Relaxed surfaces of Ba3Ir2Ga (P63/mmc)

Miller indices refer to the conventional cell with roughly a = 5.4 Å, c = 14.7 Å. A slab's termination, or an adsorbate's site, needn't be the most stable one. Unless it was free, the lattice is the bulk crystal's, which may come from another functional.

A (10-10) slab (12 Ba, 4 Ga and 8 Ir atoms), relaxed in RPBE:
24
Lattice="5.4636 0 0 0 15.0578 0 0 0 23.686" pbc="T T F"
Ba 0 9.119 7.805
Ba 0 13.468 7.805
Ba 0 3.764 8.157
Ga 2.732 0.058 9.257
Ga 2.732 7.471 9.257
Ir 2.732 9.967 9.308
Ir 2.732 12.619 9.308
Ir 2.732 2.478 9.696
Ir 2.732 5.05 9.696
Ba 0 11.293 10.972
Ba 0 1.383 11.229
Ba 0 6.146 11.229
Ba 2.732 8.912 12.457
Ba 2.732 13.674 12.457
Ba 2.732 3.764 12.714
Ir 0 10.007 13.99
Ir 0 12.579 13.99
Ir 0 2.438 14.378
Ir 0 5.091 14.378
Ga 0 7.587 14.429
Ga 0 15 14.429
Ba 2.732 11.293 15.529
Ba 2.732 1.59 15.881
Ba 2.732 5.939 15.881

A (10-10) slab with H added as an adsorbate (12 Ba, 4 Ga, 1 H and 8 Ir atoms), relaxed in RPBE with the first 12 atoms held:
25
Lattice="5.4636 0 0 0 15.0578 0 0 0 23.686" pbc="T T F"
Ba 0 9.119 6.555
Ba 0 13.468 6.555
Ba 0 3.764 6.907
Ga 2.732 0.058 8.007
Ga 2.732 7.471 8.007
Ir 2.732 9.967 8.058
Ir 2.732 12.619 8.058
Ir 2.732 2.478 8.446
Ir 2.732 5.05 8.446
Ba 0 11.293 9.722
Ba 0 1.383 9.979
Ba 0 6.146 9.979
Ba 2.695 8.925 11.19
Ba 2.769 13.654 11.192
Ba 2.75 3.773 11.508
Ir 5.239 10.032 12.725
Ir 5.386 12.589 12.714
Ir 0.137 2.396 13.216
Ir 0.081 5.167 13.197
Ga 0.009 7.641 13.166
Ga 0.123 14.98 13.159
H 4.846 3.774 14.086
Ba 2.327 11.294 14.275
Ba 2.823 1.496 14.677
Ba 2.705 6.044 14.685

A (10-10) slab with H added as an adsorbate (12 Ba, 4 Ga, 1 H and 8 Ir atoms), relaxed in RPBE with the first 12 atoms held:
25
Lattice="5.4636 0 0 0 15.0578 0 0 0 23.686" pbc="T T F"
Ba 0 9.119 6.555
Ba 0 13.468 6.555
Ba 0 3.764 6.907
Ga 2.732 0.058 8.007
Ga 2.732 7.471 8.007
Ir 2.732 9.967 8.058
Ir 2.732 12.619 8.058
Ir 2.732 2.478 8.446
Ir 2.732 5.05 8.446
Ba 0 11.293 9.722
Ba 0 1.383 9.979
Ba 0 6.146 9.979
Ba 2.732 8.899 11.173
Ba 2.732 13.688 11.173
Ba 2.732 3.764 11.472
Ir 0 9.94 12.712
Ir 0 12.647 12.712
Ir 0 2.453 13.136
Ir 0 5.076 13.136
Ga 0 7.541 13.122
Ga 0 15.045 13.122
H 0 11.293 13.866
Ba 2.732 11.293 14.241
Ba 2.732 1.61 14.634
Ba 2.732 5.919 14.634

A (10-10) slab (12 Ba, 4 Ga and 8 Ir atoms), relaxed in RPBE with the first 12 atoms held:
24
Lattice="5.4636 0 0 0 15.0578 0 0 0 23.686" pbc="T T F"
Ba 0 9.119 6.555
Ba 0 13.468 6.555
Ba 0 3.764 6.907
Ga 2.732 0.058 8.007
Ga 2.732 7.471 8.007
Ir 2.732 9.967 8.058
Ir 2.732 12.619 8.058
Ir 2.732 2.478 8.446
Ir 2.732 5.05 8.446
Ba 0 11.293 9.722
Ba 0 1.383 9.979
Ba 0 6.146 9.979
Ba 2.658 8.918 11.193
Ba 2.804 13.665 11.195
Ba 2.732 3.768 11.437
Ir 5.441 9.99 12.737
Ir 0.069 12.584 12.737
Ir 0.302 2.471 13.148
Ir 5.164 5.053 13.153
Ga 5.136 7.578 13.198
Ga 0.323 15.003 13.199
Ba 2.804 11.286 14.258
Ba 3.3 1.708 14.657
Ba 2.15 5.822 14.658
